Relaxed surfaces of Si (C2/m)

Miller indices refer to the conventional cell with roughly a = 6.6 Å, b = 11.4 Å, c = 27.0 Å, beta = 96.3°. A slab's termination, or an adsorbate's site, needn't be the most stable one. Unless it was free, the lattice is the bulk crystal's, which may come from another functional.

A (15-1) slab (Si250), relaxed in r2SCAN with the first 92 atoms held:
250
Lattice="17.5154 0 0 3.4743 26.9155 0 0 0 24.4134" pbc="T T F"
Si 16.705 4.59 10.218
Si 10.833 5.378 10.201
Si 16.698 2.233 10.321
Si 5.015 1.437 10.354
Si 12.929 11.722 10.431
Si 14.332 25.199 10.488
Si 8.49 25.993 10.459
Si 18.84 13.172 10.573
Si 20.139 22.035 10.627
Si 14.34 22.846 10.586
Si 7.088 7.76 10.728
Si 18.762 10.559 10.663
Si 2.602 19.67 10.725
Si 1.243 8.296 10.763
Si 14.45 15.725 10.779
Si 8.486 18.779 10.775
Si 12.938 4.614 10.915
Si 7.099 5.408 10.868
Si 8.482 16.363 10.883
Si 12.941 2.262 11.031
Si 1.262 1.461 11.074
Si 10.575 25.232 11.222
Si 4.739 26.033 11.18
Si 10.577 22.879 11.338
Si 15.033 11.131 11.371
Si 16.417 22.086 11.386
Si 3.398 7.824 11.529
Si 15.03 8.715 11.478
Si 9.065 11.769 11.475
Si 4.757 19.198 11.491
Si 16.428 19.733 11.525
Si 3.377 5.459 11.627
Si 4.754 16.935 11.591
Si 9.175 4.648 11.667
Si 4.676 14.322 11.68
Si 15.026 1.501 11.794
Si 9.184 2.295 11.765
Si 10.586 15.772 11.822
Si 6.818 25.261 11.933
Si 18.501 26.057 11.9
Si 6.811 22.904 12.036
Si 11.284 11.162 12.083
Si 5.559 11.931 12.093
Si 12.713 19.761 12.137
Si 12.683 22.116 12.052
Si 11.281 8.747 12.189
Si 18.495 18.843 12.224
Si 17.062 7.829 12.276
Si 6.7 15.659 12.321
Si 18.491 16.428 12.33
Si 5.449 4.686 12.378
Si 17.092 5.474 12.361
Si 11.274 1.533 12.514
Si 5.442 2.33 12.481
Si 1.673 11.819 12.591
Si 20.591 25.296 12.648
Si 14.749 26.089 12.619
Si 7.584 13.268 12.733
Si 3.084 22.942 12.746
Si 7.506 10.656 12.822
Si 8.883 22.131 12.786
Si 13.347 7.857 12.888
Si 7.503 8.392 12.923
Si 3.194 15.822 12.938
Si 14.746 18.875 12.935
Si 8.862 19.767 12.885
Si 13.359 5.504 13.027
Si 14.742 16.46 13.043
Si 1.683 4.711 13.075
Si 7.521 1.557 13.234
Si 1.685 2.358 13.191
Si 10.998 26.129 13.339
Si 16.834 25.328 13.382
Si 3.777 11.227 13.53
Si 5.161 22.183 13.546
Si 16.837 22.976 13.498
Si 3.774 8.811 13.638
Si 15.325 11.865 13.635
Si 9.657 7.92 13.688
Si 11.016 19.294 13.651
Si 5.172 19.83 13.685
Si 15.435 4.744 13.827
Si 9.637 5.555 13.787
Si 10.935 14.418 13.84
Si 11.014 17.031 13.751
Si 15.444 2.391 13.925
Si 3.77 1.597 13.954
Si 16.846 15.868 13.982
Si 13.077 25.357 14.093
Si 7.245 26.153 14.06
Si 18.943 22.212 14.212
Si 13.07 23.001 14.195
Si 10.603 16.636 6.259
Si 2.747 8.405 7.01
Si 14.853 25.061 6.973
Si 10.121 26.676 7.023
Si 3.168 21.887 7.085
Si 13.578 4.538 7.377
Si 7.56 7.584 7.399
Si 1.614 1.502 7.504
Si 15.754 22.98 7.524
Si 12.271 25.13 7.544
Si 9.928 14.702 7.641
Si 9.012 18.023 7.62
Si 4.215 19.836 7.602
Si 5.992 16.081 7.728
Si 18.018 21.928 7.738
Si 8.502 5.518 7.82
Si 16.941 11.006 7.757
Si 14.211 14.839 7.819
Si 14.506 2.461 7.904
Si 5.049 7.594 7.922
Si 6.388 18.452 7.885
Si 10.786 4.586 7.973
Si 1.79 10.329 7.957
Si 14.605 12.475 8.035
Si 19.703 25.81 8.046
Si 5.952 26.343 8.043
Si 12.446 11.249 8.103
Si 12.011 15.985 8.072
Si 16.638 1.211 8.202
Si 13.873 19.343 8.243
Si 12.054 22.933 8.201
Si 8.228 25.493 8.157
Si 16.599 8.773 8.323
Si 10.367 12.414 8.376
Si 17.778 19.7 8.361
Si 14.026 21.688 8.433
Si 10.588 2.344 8.511
Si 4.82 5.388 8.538
Si 1.045 7.513 8.456
Si 19.885 18.686 8.53
Si 6.784 4.159 8.619
Si 0.829 5.193 8.626
Si 8.176 16.011 8.627
Si 8.151 23.165 8.628
Si 6.698 1.732 8.714
Si 12.648 1.321 8.833
Si 12.616 9.034 8.906
Si 15.949 25.879 8.928
Si 4.215 25.114 9.019
Si 10.116 21.973 9.127
Si 4.237 22.749 9.052
Si 8.678 8.672 9.215
Si 16.006 16.24 9.174
Si 10.062 19.532 9.219
Si 14.655 7.857 9.289
Si 8.59 11.101 9.265
Si 6.688 12.491 9.269
Si 15.908 18.69 9.308
Si 14.569 5.403 9.371
Si 2.85 11.791 9.361
Si 2.521 16.54 9.425
Si 2.868 2.128 9.497
Si 2.895 4.5 9.487
Si 8.814 1.342 9.64
Si 4.605 15.632 9.609
Si 18.104 25.223 9.692
Si 10.994 14.235 9.815
Si 6.403 22.081 9.785
Si 12.282 25.913 9.762
Si 5.024 11.016 9.926
Si 13.343 13.915 9.889
Si 6.473 19.695 9.926
Si 18.079 22.867 9.913
Si 10.809 7.871 9.996
Si 5.022 8.617 10.041
Si 16.891 11.764 10.005
Si 12.273 19.015 9.956
Si 18.126 15.463 10.184
Si 12.303 16.722 10.317
Si 17.472 10.869 14.096
Si 11.649 12.127 14.229
Si 12.884 15.827 14.409
Si 7.238 18.973 14.373
Si 18.966 19.719 14.417
Si 11.696 4.723 14.501
Si 5.786 7.895 14.487
Si 17.502 8.575 14.457
Si 16.432 13.675 14.524
Si 7.236 16.574 14.488
Si 5.857 5.509 14.628
Si 18.781 13.355 14.598
Si 17.493 1.677 14.651
Si 11.671 2.367 14.721
Si 7.655 11.959 14.805
Si 3.446 26.248 14.774
Si 9.365 23.09 14.926
Si 9.391 25.462 14.916
Si 9.739 11.051 14.988
Si 15.206 22.187 15.042
Si 13.867 8.9 15.105
Si 5.571 15.099 15.145
Si 9.409 15.8 15.052
Si 3.67 16.489 15.149
Si 15.12 19.733 15.124
Si 2.198 8.058 15.194
Si 13.769 11.35 15.239
Si 3.582 18.918 15.199
Si 2.144 5.617 15.286
Si 8.045 2.476 15.395
Si 8.023 4.841 15.362
Si 13.826 1.712 15.486
Si 17.159 18.556 15.508
Si 17.128 26.27 15.581
Si 5.562 25.858 15.7
Si 4.109 4.425 15.785
Si 4.084 11.579 15.786
Si 11.431 22.397 15.787
Si 5.476 23.431 15.794
Si 9.89 8.904 15.884
Si 7.44 22.203 15.876
Si 19.187 25.246 15.903
Si 15.749 5.902 15.981
Si 19.408 15.176 16.037
Si 11.215 20.077 15.957
Si 11.997 7.89 16.052
Si 13.176 18.817 16.091
Si 17.722 4.658 16.213
Si 15.902 8.248 16.17
Si 13.137 26.379 16.211
Si 4.031 2.097 16.256
Si 17.764 11.606 16.341
Si 17.33 16.341 16.31
Si 6.308 1.247 16.37
Si 10.072 1.78 16.367
Si 15.17 15.115 16.379
Si 18.989 23.004 16.441
Si 5.872 9.138 16.529
Si 10.47 17.261 16.457
Si 7.211 19.996 16.492
Si 15.269 25.129 16.509
Si 15.564 12.751 16.594
Si 3.758 22.072 16.594
Si 11.757 5.662 16.675
Si 6.267 11.51 16.686
Si 12.834 16.585 16.656
Si 8.045 7.754 16.811
Si 3.247 9.567 16.793
Si 2.332 12.888 16.773
Si 17.504 2.46 16.869
Si 14.021 4.61 16.89
Si 10.646 26.088 16.909
Si 4.7 20.006 17.014
Si 16.197 23.052 17.036
Si 9.092 5.703 17.328
Si 2.138 0.915 17.391
Si 14.922 2.529 17.441
Si 9.512 19.185 17.404
Si 1.657 10.955 18.154

A (10-1) slab (Si200), relaxed in r2SCAN with the first 76 atoms held:
200
Lattice="11.4363 0 0 0 27.1388 0 0 0 26.5222" pbc="T T F"
Si 3.755 8.604 11.121
Si 7.681 8.604 11.121
Si 3.807 19.711 11.113
Si 7.629 19.711 11.113
Si 0 20.097 11.086
Si 0 8.643 11.201
Si 3.808 17.315 11.438
Si 7.628 17.315 11.438
Si 0 17.852 11.39
Si 0 6.295 11.5
Si 3.784 6.272 11.461
Si 7.653 6.272 11.461
Si 5.718 14.13 11.579
Si 0 15.251 11.662
Si 5.718 23.086 11.742
Si 1.91 12.067 11.804
Si 9.526 12.067 11.804
Si 1.934 23.109 11.78
Si 9.502 23.109 11.78
Si 5.718 11.529 11.851
Si 5.718 20.738 12.04
Si 1.911 9.67 12.128
Si 9.526 9.67 12.128
Si 1.963 20.777 12.121
Si 9.473 20.777 12.121
Si 5.718 9.284 12.155
Si 0 26.374 12.429
Si 3.82 26.378 12.436
Si 7.617 26.378 12.436
Si 3.983 12.832 12.734
Si 7.453 12.832 12.734
Si 0 24.036 12.741
Si 3.829 24.045 12.761
Si 7.607 24.045 12.761
Si 0 12.993 12.915
Si 1.906 2.515 13.101
Si 5.718 2.507 13.101
Si 9.53 2.515 13.101
Si 1.906 0.175 13.421
Si 5.718 0.183 13.421
Si 9.53 0.175 13.421
Si 0 16.837 13.608
Si 0 5.793 13.781
Si 3.829 5.784 13.761
Si 7.607 5.784 13.761
Si 3.983 16.997 13.788
Si 7.453 16.997 13.788
Si 0 3.456 14.093
Si 3.82 3.451 14.086
Si 7.617 3.451 14.086
Si 1.963 9.052 14.401
Si 9.473 9.052 14.401
Si 1.911 20.159 14.394
Si 9.526 20.159 14.394
Si 5.718 20.546 14.367
Si 5.718 9.091 14.482
Si 1.934 6.72 14.742
Si 9.502 6.72 14.742
Si 1.91 17.763 14.718
Si 9.526 17.763 14.718
Si 5.718 18.301 14.671
Si 5.718 6.743 14.781
Si 0 14.578 14.86
Si 5.718 15.7 14.943
Si 0 23.535 15.022
Si 0 11.977 15.132
Si 3.808 12.515 15.085
Si 7.628 12.515 15.085
Si 3.784 23.558 15.061
Si 7.653 23.558 15.061
Si 0 21.187 15.321
Si 0 9.732 15.436
Si 3.807 10.119 15.409
Si 7.629 10.119 15.409
Si 3.755 21.226 15.402
Si 7.681 21.226 15.402
Si 3.935 15.648 6.943
Si 7.501 15.648 6.943
Si 5.718 17.199 6.883
Si 1.907 0.282 6.959
Si 5.718 0.253 6.952
Si 9.529 0.282 6.959
Si 0 1.596 7.331
Si 3.826 1.576 7.34
Si 7.61 1.576 7.34
Si 2.058 7.514 7.412
Si 9.378 7.514 7.412
Si 5.718 7.656 7.685
Si 3.823 3.839 7.821
Si 7.613 3.839 7.821
Si 0 3.867 7.793
Si 0 15.499 7.842
Si 0 8.268 8.06
Si 2.066 16.622 8.129
Si 9.37 16.622 8.129
Si 1.929 5.216 8.164
Si 5.718 5.241 8.174
Si 9.507 5.216 8.164
Si 5.718 18.945 8.34
Si 5.718 15.249 8.426
Si 1.945 18.926 8.389
Si 9.491 18.926 8.389
Si 3.811 22.607 8.491
Si 7.625 22.607 8.491
Si 3.791 8.635 8.661
Si 7.645 8.635 8.661
Si 0 20.178 8.728
Si 3.832 20.235 8.783
Si 7.604 20.235 8.783
Si 0 22.546 8.763
Si 3.803 10.997 9.011
Si 7.633 10.997 9.011
Si 1.903 26.116 9.021
Si 5.718 26.091 9.013
Si 9.533 26.116 9.021
Si 0 10.193 9.308
Si 0 13.695 9.323
Si 1.947 23.674 9.398
Si 5.718 23.655 9.358
Si 9.489 23.674 9.398
Si 1.657 11.899 9.464
Si 9.779 11.899 9.464
Si 5.718 12.308 9.578
Si 0 2.149 9.788
Si 3.815 2.155 9.802
Si 7.622 2.155 9.802
Si 0 26.906 10.143
Si 3.82 26.901 10.141
Si 7.616 26.901 10.141
Si 1.89 5.287 10.52
Si 5.718 5.318 10.533
Si 9.546 5.287 10.52
Si 5.718 16.285 10.521
Si 1.777 16.611 10.501
Si 9.66 16.611 10.501
Si 1.899 2.988 10.851
Si 5.718 3.005 10.859
Si 9.537 2.988 10.851
Si 1.899 26.841 15.671
Si 5.718 26.824 15.664
Si 9.537 26.841 15.671
Si 1.777 13.219 16.021
Si 9.66 13.219 16.021
Si 5.718 13.545 16.001
Si 1.89 24.543 16.003
Si 5.718 24.512 15.989
Si 9.546 24.543 16.003
Si 0 2.924 16.379
Si 3.82 2.929 16.381
Si 7.616 2.929 16.381
Si 0 0.542 16.734
Si 3.815 0.535 16.72
Si 7.622 0.535 16.72
Si 5.718 17.522 16.945
Si 1.947 6.156 17.124
Si 9.489 6.156 17.124
Si 1.657 17.931 17.058
Si 9.779 17.931 17.058
Si 5.718 6.175 17.165
Si 0 16.135 17.199
Si 0 19.637 17.214
Si 1.903 3.713 17.501
Si 5.718 3.738 17.51
Si 9.533 3.713 17.501
Si 3.803 18.833 17.511
Si 7.633 18.833 17.511
Si 3.832 9.594 17.739
Si 7.604 9.594 17.739
Si 0 7.284 17.759
Si 0 9.652 17.794
Si 3.791 21.195 17.862
Si 7.645 21.195 17.862
Si 3.811 7.223 18.032
Si 7.625 7.223 18.032
Si 1.945 10.904 18.133
Si 9.491 10.904 18.133
Si 5.718 14.58 18.096
Si 5.718 10.884 18.182
Si 5.718 24.589 18.348
Si 2.066 13.207 18.394
Si 9.37 13.207 18.394
Si 1.929 24.614 18.358
Si 9.507 24.614 18.358
Si 0 21.561 18.463
Si 0 14.331 18.68
Si 0 25.963 18.729
Si 3.823 25.99 18.701
Si 7.613 25.99 18.701
Si 5.718 22.174 18.838
Si 2.058 22.315 19.11
Si 9.378 22.315 19.11
Si 0 1.094 19.191
Si 3.826 1.115 19.182
Si 7.61 1.115 19.182
Si 1.907 2.408 19.563
Si 5.718 2.438 19.57
Si 9.529 2.408 19.563
Si 5.718 12.631 19.639
Si 3.935 14.182 19.579
Si 7.501 14.182 19.579

A (10-1) slab (Si200), relaxed in r2SCAN with the first 76 atoms held:
200
Lattice="11.4363 0 0 0 27.1388 0 0 0 26.5222" pbc="T T F"
Si 3.755 8.604 11.121
Si 7.681 8.604 11.121
Si 3.807 19.711 11.113
Si 7.629 19.711 11.113
Si 0 20.097 11.086
Si 0 8.643 11.201
Si 3.808 17.315 11.438
Si 7.628 17.315 11.438
Si 0 17.852 11.39
Si 0 6.295 11.5
Si 3.784 6.272 11.461
Si 7.653 6.272 11.461
Si 5.718 14.13 11.579
Si 0 15.251 11.662
Si 5.718 23.086 11.742
Si 1.91 12.067 11.804
Si 9.526 12.067 11.804
Si 1.934 23.109 11.78
Si 9.502 23.109 11.78
Si 5.718 11.529 11.851
Si 5.718 20.738 12.04
Si 1.911 9.67 12.128
Si 9.526 9.67 12.128
Si 1.963 20.777 12.121
Si 9.473 20.777 12.121
Si 5.718 9.284 12.155
Si 0 26.374 12.429
Si 3.82 26.378 12.436
Si 7.617 26.378 12.436
Si 3.983 12.832 12.734
Si 7.453 12.832 12.734
Si 0 24.036 12.741
Si 3.829 24.045 12.761
Si 7.607 24.045 12.761
Si 0 12.993 12.915
Si 1.906 2.515 13.101
Si 5.718 2.507 13.101
Si 9.53 2.515 13.101
Si 1.906 0.175 13.421
Si 5.718 0.183 13.421
Si 9.53 0.175 13.421
Si 0 16.837 13.608
Si 0 5.793 13.781
Si 3.829 5.784 13.761
Si 7.607 5.784 13.761
Si 3.983 16.997 13.788
Si 7.453 16.997 13.788
Si 0 3.456 14.093
Si 3.82 3.451 14.086
Si 7.617 3.451 14.086
Si 1.963 9.052 14.401
Si 9.473 9.052 14.401
Si 1.911 20.159 14.394
Si 9.526 20.159 14.394
Si 5.718 20.546 14.367
Si 5.718 9.091 14.482
Si 1.934 6.72 14.742
Si 9.502 6.72 14.742
Si 1.91 17.763 14.718
Si 9.526 17.763 14.718
Si 5.718 18.301 14.671
Si 5.718 6.743 14.781
Si 0 14.578 14.86
Si 5.718 15.7 14.943
Si 0 23.535 15.022
Si 0 11.977 15.132
Si 3.808 12.515 15.085
Si 7.628 12.515 15.085
Si 3.784 23.558 15.061
Si 7.653 23.558 15.061
Si 0 21.187 15.321
Si 0 9.732 15.436
Si 3.807 10.119 15.409
Si 7.629 10.119 15.409
Si 3.755 21.226 15.402
Si 7.681 21.226 15.402
Si 5.718 17.131 6.931
Si 5.718 0.236 6.96
Si 1.906 0.264 6.959
Si 9.53 0.264 6.959
Si 3.947 15.579 6.958
Si 7.489 15.579 6.958
Si 0 1.581 7.326
Si 3.825 1.558 7.334
Si 7.612 1.558 7.334
Si 2.063 7.501 7.414
Si 9.373 7.501 7.414
Si 5.718 7.637 7.727
Si 3.82 3.82 7.818
Si 7.616 3.82 7.818
Si 0 3.852 7.79
Si 0 15.453 7.798
Si 0 8.263 8.039
Si 2.069 16.568 8.106
Si 9.367 16.568 8.106
Si 1.93 5.203 8.164
Si 5.718 5.218 8.173
Si 9.506 5.203 8.164
Si 1.952 18.862 8.436
Si 5.718 18.902 8.364
Si 9.485 18.862 8.436
Si 3.815 22.579 8.44
Si 7.621 22.579 8.44
Si 5.718 15.135 8.459
Si 3.786 8.639 8.667
Si 7.65 8.639 8.667
Si 0 20.129 8.725
Si 3.834 20.206 8.779
Si 7.603 20.206 8.779
Si 0 22.498 8.793
Si 3.809 11.013 8.982
Si 7.627 11.013 8.982
Si 1.903 26.09 9.019
Si 5.718 26.061 9.014
Si 9.533 26.09 9.019
Si 0 10.178 9.304
Si 0 13.665 9.286
Si 1.959 23.639 9.395
Si 5.718 23.619 9.359
Si 9.477 23.639 9.395
Si 1.658 11.885 9.462
Si 9.779 11.885 9.462
Si 5.718 12.338 9.556
Si 0 2.136 9.785
Si 3.814 2.143 9.8
Si 7.622 2.143 9.8
Si 0 26.89 10.139
Si 3.821 26.885 10.137
Si 7.615 26.885 10.137
Si 1.891 5.282 10.521
Si 5.718 5.314 10.533
Si 9.545 5.282 10.521
Si 5.718 16.282 10.507
Si 1.78 16.631 10.481
Si 9.656 16.631 10.481
Si 1.899 2.98 10.849
Si 9.537 2.98 10.849
Si 5.718 2.996 10.855
Si 1.899 26.849 15.673
Si 5.718 26.833 15.667
Si 9.537 26.849 15.673
Si 1.78 13.198 16.041
Si 9.656 13.198 16.041
Si 5.718 13.547 16.015
Si 1.891 24.548 16.002
Si 5.718 24.515 15.99
Si 9.545 24.548 16.002
Si 0 2.939 16.383
Si 3.821 2.944 16.385
Si 7.615 2.944 16.385
Si 3.814 0.548 16.723
Si 7.622 0.548 16.723
Si 0 0.554 16.737
Si 5.718 17.491 16.967
Si 1.959 6.191 17.127
Si 9.477 6.191 17.127
Si 1.658 17.945 17.061
Si 9.779 17.945 17.061
Si 5.718 6.21 17.163
Si 0 16.164 17.236
Si 0 19.652 17.218
Si 1.903 3.739 17.504
Si 9.533 3.739 17.504
Si 5.718 3.768 17.509
Si 3.809 18.817 17.54
Si 7.627 18.817 17.54
Si 0 7.331 17.729
Si 3.834 9.624 17.744
Si 7.603 9.624 17.744
Si 0 9.7 17.797
Si 3.786 21.191 17.855
Si 7.65 21.191 17.855
Si 3.815 7.25 18.082
Si 7.621 7.25 18.082
Si 1.952 10.967 18.086
Si 9.485 10.967 18.086
Si 5.718 14.694 18.064
Si 5.718 10.928 18.159
Si 5.718 24.612 18.349
Si 2.069 13.262 18.416
Si 9.367 13.262 18.416
Si 1.93 24.627 18.358
Si 9.506 24.627 18.358
Si 0 21.567 18.484
Si 0 14.376 18.724
Si 0 25.977 18.732
Si 3.82 26.009 18.705
Si 7.616 26.009 18.705
Si 5.718 22.192 18.795
Si 2.063 22.328 19.108
Si 9.373 22.328 19.108
Si 0 1.11 19.197
Si 3.825 1.133 19.189
Si 7.612 1.133 19.189
Si 1.906 2.427 19.563
Si 9.53 2.427 19.563
Si 5.718 2.455 19.563
Si 5.718 12.698 19.591
Si 3.947 14.25 19.565
Si 7.489 14.25 19.565
